Relaxed structures from a DFT study of these cases:
- rutile TiO2 with 1 Gd for Ti and 1 F for O in 8 formula units; lowest arrangement found, stress-free
- anatase TiO2 with 1 Gd for Ti and 1 F for O in 8 formula units; lowest arrangement found, stress-free
- α-PbO2-type TiO2 with 1 Gd for Ti and 1 F for O in 8 formula units; lowest arrangement found, stress-free

They can include metastable forms, forms that only their symmetry keeps from distorting, and reference structures, such as a clean host or a free molecule. Many lattices were held, and may come from another functional. Learned potentials proposed many of the starting structures, and made any amorphous part.

A crystal, started in the rutile structure (GdTi7O15F), loosely relaxed in PBEsol with the lattice free:
{"group": "Cm", "cell": {"a": 13.887, "b": 6.444, "c": 6.961, "beta": 119.54}, "sites": [["F", "2a", 0.4914, 0, 0.1797], ["Gd", "2a", 0.2509, 0, 0.247], ["O", "2a", 0.0009, 0.5, 0.8161], ["O", "2a", 0.0054, 0, 0.325], ["O", "2a", 0.0055, 0, 0.7017], ["O", "2a", 0.2458, 0.5, 0.4375], ["O", "2a", 0.2494, 0, 0.5713], ["O", "2a", 0.2508, 0, 0.9277], ["O", "2a", 0.252, 0.5, 0.0835], ["O", "4b", 0.102, 0.2086, 0.1063], ["O", "4b", 0.1303, 0.3065, 0.6343], ["O", "4b", 0.3694, 0.3061, 0.8622], ["O", "4b", 0.3987, 0.2051, 0.4108], ["Ti", "2a", 0.007, 0.5, 0.5636], ["Ti", "2a", 0.1246, 0, 0.6167], ["Ti", "2a", 0.1298, 0.5, 0.1234], ["Ti", "2a", 0.248, 0.5, 0.7023], ["Ti", "2a", 0.3628, 0, 0.8637], ["Ti", "2a", 0.3843, 0.5, 0.363], ["Ti", "2a", 0.4939, 0.5, 0.9536]]}

A crystal, started in the rutile structure (GdTi7O15F), loosely relaxed in PBEsol with the lattice free:
{"group": "Imm2", "cell": {"a": 6.466, "b": 12.091, "c": 6.839}, "sites": [["F", "2a", 0, 0, 0.2107], ["Gd", "2a", 0, 0, 0.5354], ["O", "2a", 0, 0, 0.8537], ["O", "2b", 0, 0.5, 0.1917], ["O", "2b", 0, 0.5, 0.8271], ["O", "4d", 0, 0.2421, 0.8249], ["O", "4d", 0, 0.251, 0.2093], ["O", "8e", 0.1943, 0.3804, 0.5208], ["O", "8e", 0.2073, 0.1469, 0.5086], ["Ti", "2b", 0, 0.5, 0.5558], ["Ti", "4d", 0, 0.1339, 0.9978], ["Ti", "4d", 0, 0.257, 0.4839], ["Ti", "4d", 0, 0.375, 0.0233]]}

A crystal, started in the rutile structure (GdTi7O15F), loosely relaxed in PBEsol with the lattice free:
{"group": "Imm2", "cell": {"a": 6.468, "b": 12.124, "c": 6.778}, "sites": [["F", "2a", 0, 0, 0.7916], ["Gd", "2a", 0, 0, 0.4652], ["O", "2a", 0, 0, 0.1457], ["O", "2b", 0, 0.5, 0.1718], ["O", "2b", 0, 0.5, 0.7984], ["O", "4d", 0, 0.2448, 0.1771], ["O", "4d", 0, 0.2481, 0.7934], ["O", "8e", 0.1944, 0.38, 0.4868], ["O", "8e", 0.2074, 0.1463, 0.4897], ["Ti", "2b", 0, 0.5, 0.5152], ["Ti", "4d", 0, 0.1343, 0.0003], ["Ti", "4d", 0, 0.2557, 0.52], ["Ti", "4d", 0, 0.3751, 0.0041]]}

A crystal, started in the rutile structure (GdTi7O15F), loosely relaxed in PBEsol with the lattice free:
{"group": "Imm2", "cell": {"a": 6.49, "b": 12.053, "c": 6.956}, "sites": [["F", "2a", 0, 0, 0.6765], ["Gd", "2b", 0, 0.5, 0.0124], ["O", "2a", 0, 0, 0.3196], ["O", "2b", 0, 0.5, 0.3311], ["O", "2b", 0, 0.5, 0.6862], ["O", "4d", 0, 0.2504, 0.6928], ["O", "4d", 0, 0.2582, 0.3217], ["O", "8e", 0.1925, 0.1186, 0.0059], ["O", "8e", 0.2038, 0.3516, 0.998], ["Ti", "2a", 0, 0, 0.0539], ["Ti", "4d", 0, 0.1422, 0.482], ["Ti", "4d", 0, 0.2426, 0.9584], ["Ti", "4d", 0, 0.3814, 0.5048]]}

A crystal, started in the rutile structure (1 F, 1 Gd, 15 O and 7 Ti atoms), relaxed in PBEsol with the lattice free:
24
Lattice="5.109 5.1401 -0.0036 4.5175 -4.546 0.0064 -4.8155 -0.2908 -5.9542" pbc="T T T"
O -1.255 3.183 -5.915
Ti 0.007 4.487 -5.87
F 1.585 1.76 -5.842
O -1.065 0.797 -4.839
O 0.919 -0.87 -4.655
Ti 2.159 -2.303 -4.559
O 3.944 1.145 -4.406
O 1.231 4.014 -4.416
Ti 2.725 2.707 -4.322
O 1.249 -3.199 -2.998
O 3.24 -1.761 -2.962
Gd 0.022 0.39 -2.977
Ti 5.128 0.613 -2.988
O 1.753 1.77 -2.996
O 3.572 3.548 -3.008
O 5.769 -0.506 -1.564
O 3.948 1.133 -1.563
Ti 2.273 -2.235 -1.499
Ti 2.559 2.54 -1.488
O 0.907 -0.907 -1.296
O 3.402 -3.755 -1.121
O 6.143 -2.77 -0.125
Ti 4.551 -0.052 -0.102
O 3.273 -1.363 -0.043

A crystal, started in the rutile structure (1 F, 1 Gd, 15 O and 7 Ti atoms), relaxed in r2SCAN+rVV10 with the lattice free:
24
Lattice="4.8537 4.8542 0.0084 4.5659 -4.5655 0.0023 -4.7165 -0.148 -6.0603" pbc="T T T"
Ti 4.533 -0.051 -5.976
F 1.45 1.493 -5.99
O -0.988 0.91 -4.879
O 0.919 -0.93 -4.765
Ti 2.224 -2.281 -4.633
O 3.833 1.013 -4.475
O 1.052 3.812 -4.493
Ti 2.544 2.496 -4.402
O 1.384 -3.234 -3.054
O 3.191 -1.518 -3.021
Gd -0.048 0.181 -3.028
Ti 4.929 0.305 -3.028
O 1.625 1.588 -3.023
O 3.351 3.316 -3.049
Ti 2.336 -2.19 -1.559
O 5.635 -0.727 -1.575
O 3.851 1.02 -1.586
Ti 2.388 2.344 -1.482
O 0.918 -0.961 -1.295
O 3.532 -3.656 -1.182
Ti 4.543 -0.04 -0.081
O 1.509 1.543 -0.082
O 3.23 -1.354 -0.009
O 3.371 3.354 0.002

A crystal, started in the rutile structure (1 F, 1 Gd, 15 O and 7 Ti atoms), relaxed in LDA with the lattice free:
24
Lattice="4.7501 4.7467 0.0111 4.5362 -4.532 0.0031 -4.6519 -0.112 -6.0111" pbc="T T T"
F 1.386 1.451 -5.965
Ti 4.521 -0.038 -5.931
O -1 0.917 -4.878
O 0.905 -0.898 -4.681
Ti 2.199 -2.237 -4.592
O 1.02 3.728 -4.462
O 3.777 0.963 -4.427
Ti 2.505 2.423 -4.366
O 1.417 -3.225 -3.023
O 3.222 -1.532 -3.005
Ti 4.84 0.199 -3
Gd -0.145 0.257 -3.005
O 1.598 1.524 -2.997
O 3.292 3.231 -2.999
Ti 2.295 -2.161 -1.556
O 5.568 -0.781 -1.555
O 3.787 0.959 -1.578
Ti 2.359 2.273 -1.461
O 0.914 -0.92 -1.329
O 3.49 -3.608 -1.134
O 5.976 -3.044 -0.056
Ti 4.51 -0.063 -0.073
O 3.187 -1.363 -0.003
O 3.3 3.286 -0.004

A crystal, started in the columbite structure (1 F, 1 Gd, 15 O and 7 Ti atoms), loosely relaxed in PBEsol with the lattice free:
24
Lattice="-0.067 0.0009 4.9613 4.6754 5.5331 -0.061 -4.6517 5.5139 0.0628" pbc="T T T"
F 3.767 5.056 0.094
O -1.276 2.103 0.378
O -1.097 4.863 0.476
O -1.27 7.601 0.461
Ti 0.098 1.064 1.224
Ti -2.267 3.647 1.228
Gd 2.313 3.988 1.272
Ti -0.073 6.521 1.369
O -3.636 4.853 1.996
O 1.215 2.116 2.084
O 1.238 7.655 2.106
O 0.787 5.056 2.289
O 3.524 6.106 2.656
O -1.352 3.378 2.883
O -1.205 6.236 2.945
O -1.15 8.905 3.12
Ti 0.176 10.051 3.543
Ti 2.25 7.198 3.684
Ti -0.164 4.535 3.785
Ti -2.362 7.346 3.851
O 1.1 3.377 4.398
O 1.284 8.9 4.506
O -3.627 6.181 4.59
O 1.076 6.13 4.718

A crystal, started in the columbite structure (1 F, 1 Gd, 15 O and 7 Ti atoms), loosely relaxed in PBEsol with the lattice free:
24
Lattice="-0.0736 -0.022 4.9616 4.6287 5.5003 -0.0925 -4.7251 5.5799 0.0432" pbc="T T T"
O 3.788 4.973 0.126
O -1.265 2.104 0.328
O -1.142 4.882 0.414
O -1.353 7.612 0.424
Ti 0.005 0.973 1.131
Ti -0.057 6.518 1.108
Ti -2.435 3.733 1.25
Gd 2.304 3.979 1.321
O 1.196 7.625 2.019
O 1.203 2.025 2.088
O -3.636 4.862 2.067
O 0.651 5.068 2.246
O 3.423 6.028 2.612
O -1.383 3.333 2.888
F -1.335 6.192 2.939
O -1.235 8.836 3.067
Ti 2.297 7.209 3.57
Ti 0.001 10.039 3.662
Ti -0.192 4.483 3.771
Ti -2.555 7.478 3.8
O 1.104 3.364 4.391
O 1.19 8.87 4.499
O 0.967 6.125 4.621
O -3.662 6.231 4.563

A crystal, started in the columbite structure (1 F, 1 Gd, 15 O and 7 Ti atoms), loosely relaxed in PBEsol with the lattice free:
24
Lattice="0.0485 0.0017 4.9499 4.7011 5.5501 0.0473 -4.6693 5.5245 -0.043" pbc="T T T"
O -1.206 2.166 0.175
O 3.652 4.916 0.429
O -1.169 7.572 0.454
O -1.213 4.915 0.572
Ti -2.502 3.755 1.116
Ti 0.039 1.08 1.256
Ti 2.487 3.774 1.334
Ti -0.063 6.442 1.405
O 1.166 4.912 1.907
O -3.655 4.904 2.039
O 1.233 7.596 2.039
O 1.22 2.14 2.276
O -1.449 3.204 2.609
O -1.028 6.205 2.94
O 3.64 6.158 2.863
O -1.204 8.94 2.93
Ti 2.443 7.398 3.579
Ti 0.017 10.095 3.714
Gd 0.019 4.259 3.752
Ti -2.272 7.289 3.857
F 1.146 6.197 4.536
O 1.301 8.94 4.484
O -3.569 6.148 4.584
O 1.574 3.234 4.783

A crystal, started in the columbite structure (1 F, 1 Gd, 15 O and 7 Ti atoms), loosely relaxed in PBEsol with the lattice free:
24
Lattice="0.0875 0.0279 4.978 4.6786 5.5247 0.1118 -4.6917 5.5355 -0.0496" pbc="T T T"
O -1.549 7.813 0.178
O -1.088 4.808 0.391
O -1.227 2.068 0.46
O 3.623 4.86 0.477
Ti 2.159 3.771 1.032
Gd 0.033 6.748 1.201
Ti -0.028 0.956 1.32
Ti -2.246 3.74 1.338
O 1.296 2.11 2.049
O 1.087 4.818 2.085
O -3.573 4.866 2.128
O 1.531 7.772 2.368
F -1.191 8.899 2.746
O -1.16 3.466 2.914
O 3.735 6.14 3.023
O -1.112 6.188 3.063
Ti 0.004 4.655 3.699
Ti -2.415 7.312 3.672
Ti 2.5 7.316 3.86
Ti 0.229 10.126 3.931
O 1.298 6.089 4.443
O 1.236 3.443 4.5
O -3.557 6.102 4.564
O 1.296 8.863 4.833

A crystal, started in the columbite structure (1 F, 1 Gd, 15 O and 7 Ti atoms), loosely relaxed in PBEsol with the lattice free:
24
Lattice="-0.1339 0.062 4.9729 4.6199 5.4558 -0.055 -4.6687 5.4963 0.1943" pbc="T T T"
O -1.12 4.905 0.242
F -1.219 2.036 0.43
O -3.589 5.614 0.386
O 3.407 4.809 0.479
O -1.189 7.68 0.642
Ti 2.162 3.589 1.218
Ti -0.001 6.419 1.188
Ti -2.521 4.125 1.317
Ti -0.136 0.788 1.507
O 1.032 2.122 1.92
O 1.046 4.812 2.057
O 1.204 7.632 2.083
O -1.062 5.955 2.637
O -3.706 4.972 2.702
O -1.421 3.443 2.844
O 3.5 6.126 3.093
O -1.411 8.859 3.073
Ti -0.08 4.515 3.617
Ti 2.091 7.334 3.642
Gd -2.536 6.909 3.934
Ti -0.344 9.863 4.102
O 0.891 6.177 4.476
O 1.048 3.392 4.555
O 1.159 8.786 4.723

A crystal, started in the columbite structure (1 F, 1 Gd, 15 O and 7 Ti atoms), relaxed in PBEsol with the lattice free:
24
Lattice="0.0743 0.0016 4.9471 4.6196 5.5087 0.0704 -4.7316 5.6012 -0.0669" pbc="T T T"
O -1.575 7.853 0.175
O -1.117 4.867 0.345
O -1.254 2.096 0.42
O 3.57 4.856 0.432
Ti -0.055 0.946 1.246
Gd -0.01 6.759 1.165
Ti 2.312 3.727 1.302
Ti -2.323 3.819 1.311
O 1.258 2.084 2.059
O 1.064 4.824 2.064
O -3.614 4.934 2.084
O 1.461 7.835 2.286
O -1.27 8.936 2.73
O -1.188 3.524 2.878
O 3.623 6.139 2.923
F -1.239 6.196 2.98
Ti -2.615 7.48 3.718
Ti 0.074 4.556 3.755
Ti 2.458 7.33 3.761
Ti 0.004 9.988 3.763
O 1.155 6.133 4.311
O -3.652 6.171 4.484
O 1.207 3.385 4.551
O 1.182 8.887 4.74

A crystal, started in the columbite structure (1 F, 1 Gd, 15 O and 7 Ti atoms), loosely relaxed in r2SCAN+rVV10 with the lattice free:
24
Lattice="0.0747 -0.0032 4.9547 4.6278 5.5153 0.0655 -4.7181 5.5897 -0.073" pbc="T T T"
O -1.556 7.852 0.15
O -1.114 4.871 0.344
O -1.249 2.097 0.423
O 3.572 4.865 0.422
Ti -0.05 0.94 1.25
Gd -0.006 6.771 1.175
Ti 2.318 3.734 1.292
Ti -2.301 3.806 1.305
O 1.262 2.083 2.056
O 1.078 4.826 2.068
O -3.596 4.925 2.082
O 1.476 7.837 2.292
O -1.243 8.91 2.709
O -1.171 3.51 2.88
O 3.634 6.131 2.923
F -1.232 6.171 2.986
Ti -2.605 7.463 3.713
Ti 0.024 9.979 3.749
Ti 0.078 4.557 3.755
Ti 2.464 7.324 3.764
O 1.164 6.132 4.323
O -3.635 6.156 4.488
O 1.207 3.384 4.553
O 1.201 8.884 4.739

A crystal, started in the columbite structure (1 F, 1 Gd, 15 O and 7 Ti atoms), loosely relaxed in LDA with the lattice free:
24
Lattice="0.0909 -0.0033 4.9072 4.6001 5.4401 0.0802 -4.6797 5.5048 -0.0886" pbc="T T T"
O -1.525 7.752 0.111
O -1.097 4.821 0.343
O -1.243 2.075 0.435
O 3.558 4.803 0.425
Ti -0.038 0.909 1.239
Gd 0.007 6.705 1.164
Ti -2.265 3.744 1.29
Ti 2.294 3.681 1.27
O 1.268 2.056 2.027
O 1.067 4.776 2.045
O -3.572 4.858 2.045
O 1.465 7.74 2.311
O -1.219 8.766 2.651
O -1.15 3.452 2.854
O 3.628 6.03 2.92
F -1.204 6.07 2.943
Ti 0.094 4.506 3.722
Ti -2.567 7.349 3.65
Ti 0.039 9.807 3.704
Ti 2.476 7.232 3.755
O 1.182 6.036 4.293
O -3.587 6.047 4.423
O 1.211 3.33 4.517
O 1.221 8.739 4.727
